Relaxed surfaces of AgZnGaTe3 (Cm)

Miller indices refer to the conventional cell with roughly a = 14.7 Å, b = 4.4 Å, c = 6.3 Å, beta = 115.4°. A slab's termination, or an adsorbate's site, needn't be the most stable one. Unless it was free, the lattice is the bulk crystal's, which may come from another functional.

A (010) slab (5 Ag, 5 Ga, 15 Te and 5 Zn atoms), relaxed in r2SCAN+rVV10:
30
Lattice="6.2644 0 0 0.0234 13.0606 0 0 0 23.0508" pbc="T T F"
Te 1.352 6.49 6.754
Te 1.725 10.706 7.042
Te 1.741 2.29 7.12
Zn 0.357 4.336 7.795
Ga 0.454 8.633 7.769
Ag 0.482 13.029 7.791
Ag 2.833 6.561 9.106
Ga 3.101 2.176 9.324
Zn 3.014 10.938 9.304
Te 4.524 13.05 9.331
Te 4.604 4.371 9.396
Te 4.671 8.736 9.395
Ag 6.19 0.008 11.525
Te 1.555 2.275 11.525
Zn 6.159 4.395 11.525
Te 1.443 6.525 11.525
Ga 6.264 8.674 11.525
Te 1.569 10.787 11.525
Ga 3.101 2.176 13.727
Te 4.604 4.371 13.655
Te 4.671 8.736 13.656
Zn 3.014 10.938 13.747
Te 4.524 13.05 13.72
Ag 2.833 6.561 13.945
Zn 0.357 4.336 15.255
Ga 0.454 8.633 15.281
Ag 0.482 13.029 15.26
Te 1.741 2.29 15.931
Te 1.725 10.706 16.009
Te 1.352 6.49 16.297

A (51-2) slab (5 Ag, 5 Ga, 15 Te and 5 Zn atoms), relaxed in r2SCAN+rVV10 with the first 6 atoms held:
30
Lattice="7.5635 0 0 -0.1302 10.68 0 0 0 23.3025" pbc="T T F"
Te 1.133 6.252 11.581
Zn 6.232 7.083 11.637
Te 3.863 2.589 11.652
Ag 1.254 3.503 11.657
Te 6.161 9.714 11.721
Ga 3.691 10.585 11.717
Te 6.097 9.945 6.574
Te 3.749 2.717 7.316
Te 1.403 6.293 7.289
Zn 4.235 0.136 7.799
Ag 6.569 7.607 7.813
Ga 1.557 3.834 8.091
Ag 7.053 10.294 9.114
Te 7.442 2.502 9.424
Zn 5.063 3.591 9.43
Te 4.951 6.214 9.545
Ga 2.487 7.128 9.535
Te 2.393 9.801 9.503
Te 4.99 6.114 13.792
Te 2.382 9.776 13.809
Te 7.525 2.503 13.876
Ga 5.069 3.421 13.915
Zn 7.432 10.52 13.915
Ag 2.251 6.991 14.018
Zn 1.574 3.741 15.441
Ga 6.715 7.168 15.434
Ag 4.324 0.221 15.494
Te 3.896 2.853 16.142
Te 6.484 9.596 16.185
Te 1.204 6.075 16.435

A (010) slab (8 Ag, 8 Ga, 24 Te and 8 Zn atoms), relaxed in r2SCAN+rVV10 with the first 12 atoms held:
48
Lattice="6.2644 0 0 0.0234 13.0606 0 0 0 29.5389" pbc="T T F"
Ga 3.228 2.156 13.688
Te 4.764 4.277 13.688
Ag 3.171 6.538 13.688
Te 4.783 8.783 13.688
Zn 3.144 10.883 13.688
Te 4.613 13.031 13.688
Ag 0.027 0.007 15.851
Te 1.639 2.253 15.851
Zn 6.265 4.353 15.851
Te 1.469 6.5 15.851
Ga 0.107 8.686 15.851
Te 1.644 10.807 15.851
Te 1.373 6.471 6.707
Te 1.803 2.293 7.143
Te 1.803 10.66 7.051
Zn 0.409 4.336 7.815
Ga 0.517 8.599 7.795
Ag 0.599 12.998 7.795
Ag 2.885 6.56 9.033
Ga 3.193 2.165 9.323
Zn 3.107 10.901 9.303
Te 4.595 13.031 9.275
Te 4.669 4.37 9.437
Te 4.754 8.708 9.449
Te 1.638 2.237 11.534
Zn 0.013 4.364 11.541
Te 1.524 6.505 11.46
Te 1.648 10.8 11.514
Ag 6.269 13.055 11.458
Ga 0.118 8.67 11.579
Ga 3.239 2.14 17.96
Te 4.769 4.27 18.025
Te 4.782 8.768 18.005
Zn 3.157 10.894 17.998
Ag 3.125 6.525 18.08
Te 4.668 13.035 18.079
Te 1.611 2.178 20.09
Te 1.548 10.9 20.102
Zn 6.227 4.37 20.236
Ga 0.072 8.696 20.216
Te 1.451 6.5 20.264
Ag 6.005 0.03 20.506
Ga 3.638 2.069 21.744
Ag 3.719 6.468 21.744
Zn 3.552 10.867 21.724
Te 4.946 8.823 22.396
Te 4.924 4.13 22.488
Te 4.517 13.001 22.831
